Relaxed structures from a DFT study of Gd in place of Hf at the 180° domain wall on (110) in polar orthorhombic (Pca21) Hf0.5Zr0.5O2

They can include metastable forms and reference structures, such as a clean host or a free molecule. Learned potentials proposed many of the starting structures, and made any amorphous part.

The defect with the wall at one place (GdHf35O144Zr36, charge -1), relaxed in r2SCAN+rVV10:
216
Lattice="10.1258 0 0 5.0629 7.2776 0 0.0004 -2.2373 32.5797" pbc="T T T"
O 2.264 2.01 0.039
O 7.327 2.01 0.039
Zr 7.714 3.938 0.718
Zr 12.777 3.938 0.718
Zr 2.466 0.149 0.831
Zr 7.528 0.149 0.831
O 4.629 2.899 1.023
O 9.692 2.899 1.023
O 6.355 5.626 1.013
O 11.418 5.626 1.013
O 8.895 5.661 1.111
O 13.958 5.661 1.111
O 3.802 0.58 2.444
O 8.865 0.581 2.444
O 7.039 3.271 2.516
O 12.102 3.271 2.516
O 1.259 0.606 2.628
O 6.322 0.606 2.628
Hf 5.083 6.092 2.741
Hf 10.146 6.092 2.741
Hf 5.11 2.313 2.894
Hf 10.173 2.312 2.894
O 4.481 4.252 3.392
O 9.543 4.252 3.392
O 6.972 5.749 3.744
O 12.035 5.749 3.744
Zr 2.57 0.455 4.322
Zr 7.632 0.455 4.323
Zr 7.644 3.969 4.447
Zr 12.707 3.969 4.448
O 3.847 2.123 4.613
O 8.91 2.122 4.614
O 9.483 6.652 4.645
O 14.546 6.653 4.644
O 6.365 2.247 4.705
O 11.428 2.247 4.704
O 1.878 -0.15 6.125
O 6.942 -0.15 6.127
O 3.853 4.31 6.109
O 8.915 4.309 6.11
O 6.367 4.423 6.22
O 11.43 4.423 6.221
Hf 5.101 2.589 6.371
Hf 10.165 2.588 6.372
Hf 5.101 6.099 6.497
Hf 10.164 6.099 6.498
O 4.426 0.769 6.975
O 9.49 0.769 6.978
O 6.946 2.269 7.402
O 12.012 2.269 7.399
Zr 7.635 4.237 7.956
Zr 12.697 4.237 7.957
Zr 2.57 0.478 8.076
Zr 7.632 0.48 8.081
O 8.906 5.917 8.207
O 13.968 5.919 8.208
O 4.419 3.151 8.286
O 9.483 3.153 8.286
O 6.357 6.038 8.318
O 11.42 6.041 8.322
O 3.852 0.807 9.726
O 8.908 0.814 9.733
O 1.299 0.937 9.841
O 6.935 3.644 9.758
O 11.997 3.649 9.756
O 6.364 0.934 9.85
Hf 5.101 6.376 9.997
Hf 10.166 6.374 10.005
Hf 5.1 2.607 10.132
Hf 10.16 2.609 10.134
O 4.419 4.563 10.594
O 9.48 4.563 10.598
O 6.944 6.061 11.018
O 12.009 6.063 11.028
Zr 7.624 0.745 11.595
Zr 2.572 0.752 11.577
Zr 7.629 4.263 11.708
Zr 12.697 4.264 11.713
O 3.844 2.423 11.831
O 8.903 2.427 11.84
O 4.422 -0.333 11.922
O 9.471 -0.331 11.909
O 11.417 2.557 11.941
O 6.355 2.539 11.951
O 1.87 0.186 13.366
O 6.916 0.169 13.408
O 3.858 4.565 13.352
O 8.914 4.598 13.364
O 6.368 4.713 13.424
O 11.431 4.742 13.45
Hf 5.119 2.882 13.648
Hf 10.181 2.886 13.643
Hf 0.044 -0.889 13.739
Hf 5.1 -0.881 13.773
O 4.438 1.086 14.271
O 9.516 1.089 14.265
O 6.994 2.581 14.644
O 12.068 2.585 14.605
Zr 7.634 4.532 15.189
Zr 12.689 4.526 15.202
O 8.825 -1.044 15.329
Zr 2.547 0.763 15.337
Zr 7.619 0.755 15.363
O 1.325 -1.006 15.483
O 3.822 -1.04 15.456
O 6.312 -1.009 15.639
O 4.522 3.544 15.583
O 9.586 3.532 15.559
O 6.327 1.169 16.985
O 11.453 1.255 16.966
O 12.19 3.892 17.05
O 3.832 1.187 17.072
O 8.841 1.278 17.078
O 7.049 3.958 17.055
Gd 10.111 -0.683 17.259
Hf 4.992 -0.596 17.259
Hf 5.129 2.859 17.421
Hf 10.228 2.878 17.393
O 9.824 4.813 18.012
O 2.838 -0.883 18.134
O 7.801 -0.896 18.172
O 4.682 4.672 18.207
Zr 2.506 1.036 18.846
Zr 7.579 1.043 18.815
Zr 7.763 4.534 18.946
Zr 12.809 4.528 18.954
O 8.937 2.745 19.147
O 5.523 0.056 19.151
O 3.853 2.639 19.194
O 6.405 2.768 19.22
O 11.454 2.8 19.236
O 10.712 0.127 19.265
O 8.238 0.395 20.648
O 6.425 4.973 20.573
O 11.476 4.991 20.595
O 3.158 0.365 20.679
Hf 5.131 3.222 20.837
O 8.964 5.008 20.751
O 14.021 5.012 20.788
Hf 10.207 3.217 20.865
Hf 5.102 -0.553 21.017
Hf 10.177 -0.553 21.031
O 5.736 1.388 21.533
O 10.787 1.401 21.602
O 3.246 2.881 21.893
O 8.314 2.885 21.882
Zr 7.654 4.861 22.434
Zr 12.712 4.87 22.446
Zr 2.577 1.1 22.568
Zr 7.64 1.103 22.558
O 1.309 -0.756 22.764
O 6.372 -0.739 22.757
O 5.804 3.779 22.776
O 10.86 3.798 22.791
O 3.859 -0.636 22.855
O 8.91 -0.615 22.86
O 6.388 1.441 24.258
O 11.452 1.441 24.272
O 8.339 4.254 24.265
O 13.408 4.258 24.269
O 3.872 1.552 24.358
O 8.932 1.557 24.36
Hf 5.131 -0.276 24.49
Hf 10.19 -0.273 24.493
Hf 5.131 3.234 24.613
Hf 10.192 3.232 24.621
O 5.79 5.182 25.13
O 10.858 5.183 25.133
O 3.282 -0.589 25.547
O 8.344 -0.588 25.551
Zr 2.604 1.371 26.077
Zr 7.665 1.372 26.076
Zr 7.663 4.888 26.187
Zr 12.729 4.886 26.191
O 5.815 0.293 26.435
O 10.879 0.29 26.437
O 6.384 3.048 26.35
O 11.447 3.049 26.356
O 3.869 3.157 26.459
O 8.931 3.16 26.461
O 3.301 0.765 27.921
O 8.364 0.768 27.919
O 6.397 5.22 27.87
O 11.46 5.222 27.871
O 14.008 5.35 27.951
O 8.945 5.35 27.951
Hf 5.13 3.51 28.115
Hf 10.193 3.511 28.117
Hf 5.145 -0.262 28.255
Hf 10.207 -0.262 28.256
O 5.79 1.709 28.781
O 10.851 1.709 28.783
O 8.306 3.207 29.129
O 13.368 3.206 29.128
Zr 7.673 5.156 29.675
Zr 12.736 5.156 29.676
Zr 2.638 1.385 29.825
Zr 7.702 1.385 29.824
O 1.381 -0.412 29.94
O 6.444 -0.411 29.939
O 5.719 4.157 30.044
O 10.782 4.157 30.045
O 3.93 -0.393 30.139
O 8.993 -0.393 30.139
O 3.904 1.811 31.458
O 8.967 1.811 31.458
O 8.154 4.513 31.535
O 13.217 4.513 31.535
O 6.414 1.856 31.561
O 11.477 1.856 31.561
Hf 5.265 0.053 31.729
Hf 10.328 0.053 31.73
Hf 5.066 3.533 31.857
Hf 10.128 3.534 31.857
O 0.369 -1.819 32.485
O 5.432 -1.819 32.485

The defect with the wall at one place (GdHf35O144Zr36, charge -1), relaxed in r2SCAN+rVV10:
216
Lattice="10.1258 0 0 5.0629 7.2776 0 0.0004 -2.2373 32.5797" pbc="T T T"
O 2.261 2.01 0.039
O 7.324 2.01 0.039
Zr 7.711 3.937 0.72
Zr 12.774 3.937 0.72
Zr 2.462 0.149 0.832
Zr 7.524 0.149 0.832
O 4.625 2.899 1.023
O 9.688 2.898 1.023
O 6.351 5.626 1.014
O 11.414 5.626 1.014
O 8.892 5.661 1.112
O 13.955 5.661 1.111
O 3.797 0.58 2.445
O 8.86 0.58 2.445
O 7.034 3.27 2.517
O 12.097 3.27 2.517
O 1.255 0.605 2.629
O 6.317 0.605 2.63
Hf 5.078 6.091 2.742
Hf 10.141 6.091 2.743
Hf 5.105 2.312 2.895
Hf 10.168 2.312 2.896
O 4.474 4.251 3.393
O 9.537 4.251 3.393
O 6.966 5.748 3.746
O 12.029 5.748 3.746
Zr 2.564 0.454 4.324
Zr 7.626 0.454 4.325
Zr 7.638 3.968 4.45
Zr 12.7 3.968 4.45
O 3.841 2.122 4.614
O 8.904 2.122 4.615
O 9.476 6.65 4.646
O 14.539 6.651 4.646
O 6.359 2.247 4.706
O 11.421 2.247 4.706
O 1.87 -0.15 6.127
O 6.934 -0.15 6.128
O 3.845 4.308 6.111
O 8.908 4.307 6.112
O 6.36 4.422 6.223
O 11.423 4.422 6.224
Hf 5.094 2.588 6.373
Hf 10.157 2.587 6.374
Hf 5.093 6.097 6.499
Hf 10.156 6.098 6.501
O 4.417 0.768 6.976
O 9.481 0.768 6.979
O 6.938 2.267 7.405
O 12.003 2.268 7.402
Zr 7.626 4.235 7.961
Zr 12.688 4.235 7.961
Zr 2.562 0.477 8.079
Zr 7.624 0.478 8.083
O 8.897 5.915 8.209
O 13.96 5.917 8.209
O 4.41 3.15 8.287
O 9.474 3.151 8.289
O 6.349 6.038 8.321
O 11.411 6.04 8.324
O 3.844 0.806 9.726
O 8.901 0.812 9.732
O 1.29 0.935 9.848
O 6.925 3.644 9.762
O 11.986 3.646 9.758
O 6.355 0.932 9.854
Hf 5.09 6.374 9.999
Hf 10.154 6.371 10.007
Hf 5.09 2.607 10.133
Hf 10.15 2.608 10.138
O 4.404 4.56 10.594
O 9.464 4.56 10.6
O 6.925 6.055 11.028
O 11.992 6.056 11.033
Zr 2.563 0.749 11.582
Zr 7.615 0.745 11.596
Zr 7.617 4.264 11.717
Zr 12.685 4.265 11.717
O 3.832 2.422 11.831
O 8.89 2.427 11.843
O 4.406 -0.343 11.921
O 9.456 -0.342 11.91
O 6.343 2.547 11.957
O 11.405 2.563 11.95
O 1.853 0.193 13.361
O 6.898 0.177 13.391
O 3.843 4.561 13.358
O 8.896 4.599 13.375
O 6.354 4.706 13.46
O 11.419 4.732 13.48
Hf 5.095 2.877 13.648
Hf 10.157 2.883 13.646
Hf 10.161 -0.889 13.742
Hf 5.088 -0.882 13.779
O 4.402 1.071 14.245
O 9.477 1.078 14.241
O 12.007 2.571 14.649
O 6.939 2.577 14.678
Zr 7.62 4.532 15.228
Zr 12.672 4.518 15.225
Zr 2.557 0.768 15.349
Zr 7.62 0.77 15.358
O 13.905 6.208 15.357
O 1.349 -0.965 15.474
O 8.912 6.211 15.498
O 6.344 -0.955 15.6
O 4.417 3.465 15.583
O 9.501 3.485 15.562
O 3.843 1.093 17.02
O 8.84 1.221 17.01
O 6.34 1.211 17.103
O 11.461 1.285 17.085
O 11.987 3.933 17.057
O 6.883 3.963 17.064
Gd 10.146 -0.685 17.268
Hf 5.102 -0.625 17.29
Hf 5.061 2.86 17.44
Hf 10.139 2.88 17.413
O 9.524 4.843 17.942
O 4.373 4.706 18.059
O 2.103 -0.92 18.311
O 7.024 -0.925 18.278
Zr 2.553 1.014 18.837
Zr 7.616 1.031 18.846
Zr 7.605 4.525 18.995
Zr 12.641 4.504 18.987
O 8.844 2.753 19.131
O 4.578 0.044 19.213
O 3.769 2.663 19.172
O 9.523 0.101 19.318
O 6.29 2.754 19.295
O 11.344 2.755 19.298
O 6.325 4.968 20.628
O 11.388 4.966 20.645
O 2.071 0.39 20.721
O 7.12 0.408 20.729
O 8.883 5.016 20.737
O 13.937 5.001 20.759
Hf 4.957 3.205 20.892
Hf 10.032 3.202 20.904
Hf 5.17 -0.58 21.032
Hf 10.222 -0.582 21.041
O 4.781 1.339 21.682
O 9.884 1.35 21.727
O 7.971 2.93 21.796
O 13.008 2.928 21.814
Zr 7.583 4.86 22.457
Zr 12.638 4.86 22.467
Zr 2.698 1.065 22.579
Zr 7.772 1.073 22.584
O 3.879 -0.737 22.783
O 8.939 -0.731 22.786
O 5.608 3.814 22.781
O 10.657 3.834 22.792
O 1.342 -0.703 22.891
O 6.402 -0.693 22.882
O 6.439 1.501 24.218
O 11.501 1.503 24.224
O 8.247 4.19 24.278
O 13.319 4.192 24.282
O 3.916 1.528 24.393
O 8.977 1.529 24.404
Hf 5.15 -0.262 24.491
Hf 10.214 -0.26 24.496
Hf 5.125 3.235 24.643
Hf 10.186 3.236 24.647
O 5.74 5.176 25.17
O 10.807 5.177 25.17
O 3.257 -0.598 25.513
O 8.319 -0.598 25.516
Zr 2.606 1.379 26.073
Zr 7.666 1.379 26.077
Zr 7.654 4.889 26.188
Zr 12.719 4.888 26.19
O 5.813 0.305 26.418
O 10.88 0.302 26.421
O 6.383 3.042 26.383
O 11.447 3.043 26.386
O 3.866 3.157 26.469
O 8.928 3.162 26.47
O 3.296 0.761 27.914
O 8.36 0.762 27.914
O 6.394 5.231 27.876
O 11.457 5.233 27.876
O 8.943 5.353 27.949
O 14.006 5.353 27.949
Hf 5.129 3.514 28.12
Hf 10.192 3.515 28.12
Hf 5.144 -0.259 28.253
Hf 10.208 -0.259 28.253
O 5.781 1.706 28.785
O 10.843 1.706 28.787
O 8.3 3.207 29.131
O 13.363 3.207 29.13
Zr 7.673 5.159 29.675
Zr 12.736 5.159 29.675
Zr 2.636 1.386 29.823
Zr 7.7 1.385 29.824
O 1.38 -0.411 29.941
O 6.443 -0.41 29.941
O 5.718 4.158 30.047
O 10.781 4.158 30.047
O 3.931 -0.391 30.133
O 8.994 -0.391 30.134
O 3.901 1.81 31.458
O 8.964 1.81 31.459
O 8.154 4.516 31.536
O 13.216 4.516 31.536
O 6.412 1.857 31.561
O 11.475 1.857 31.561
Hf 5.263 0.053 31.73
Hf 10.327 0.053 31.73
Hf 5.062 3.533 31.858
Hf 10.125 3.533 31.858
O 0.368 -1.82 32.485
O 5.431 -1.819 32.486
